Crystal record: LaPdGa (C2/m)

LaPdGa was derived from LaCuGa (C2/m; itself a constructed crystal) by replacing Cu by Pd.

Method
Structure relaxed by r2SCAN in our DFT code. Relaxed separately: PBEsol (our DFT code).

Computing times, on virtual CPUs of a shared AMD EPYC server
Method | k-points | One run
r2SCAN (our DFT code) | 10×10×7 | 1.9 min on 1 CPU
PBEsol (our DFT code) | 10×10×7 | 66 s on 1 CPU
MS0 (VASP) | 10×10×7 | not given
r2SCAN+rVV10 (our DFT code) | 10×10×7 | 88 s on 1 CPU
HSE06 (our DFT code) | 8×8×6 | 52 s on 8 CPUs
One run is the wall time to compute the 6-atom cell from scratch, at fixed geometry with those k-points, plus any analysis of its bands, orbitals and charges, which differs between methods.

The plasma energy is the unscreened one, from the bands' slopes on the Fermi surface, which was sampled on a fine grid of its own, and not on the k-mesh. It is not the plasmon's energy, which is shifted by transitions between bands. Among metals that have been measured, Drude fits to optical data mostly come within 10% of such values for simple and noble metals. They are up to about 40% lower for transition metals and their compounds, and lower still for strongly correlated ones. The mean over directions is a root mean square. The resistivity is only the part that phonons cause in a perfect, ordered crystal, by the Boltzmann equation with harmonic phonons and no thermal expansion. In tests, half of 74 compounds measured 1.1 to 2 times r2SCAN's value, or 1.2 to 2.1 times PBEsol's, in part from their defects. A quarter measured more, carbides often several times as much, and a few about a third less than was computed. The mean over directions is the inverse of the mean conductivity, and is near a polycrystal's value.

Structure
data_LaPdGa
_symmetry_space_group_name_H-M 'C2/m'
_symmetry_Int_Tables_number 12
_cell_length_a 10.131
_cell_length_b 4.559
_cell_length_c 7.424
_cell_angle_alpha 90
_cell_angle_beta 129.4
_cell_angle_gamma 90
loop_
_atom_site_label
_atom_site_fract_x
_atom_site_fract_y
_atom_site_fract_z
Pd1 0.3253 0 0.2775
Ga1 0.6692 0 0.1029
La1 0.0477 0 0.3008

Properties
Formation energy (eV/atom): r2SCAN gives −0.848, PBEsol gives −0.803
Volume per atom (Å³): r2SCAN gives 22.08, PBEsol gives 21.22
Resistivity from phonons at 300 K (mean over directions), in μΩ cm: r2SCAN gives 54.3, PBEsol gives 48.5
Drude plasma energy (mean over directions), in eV: r2SCAN gives 3.74, PBEsol gives 3.80

It has no band gap in r2SCAN. It has none in HSE06 either.

Stability
At 0 K, r2SCAN finds no imaginary vibration in a supercell of 192 atoms, though the machine-learned potential SevenNet-l3i5 finds almost no stiffness against one strain.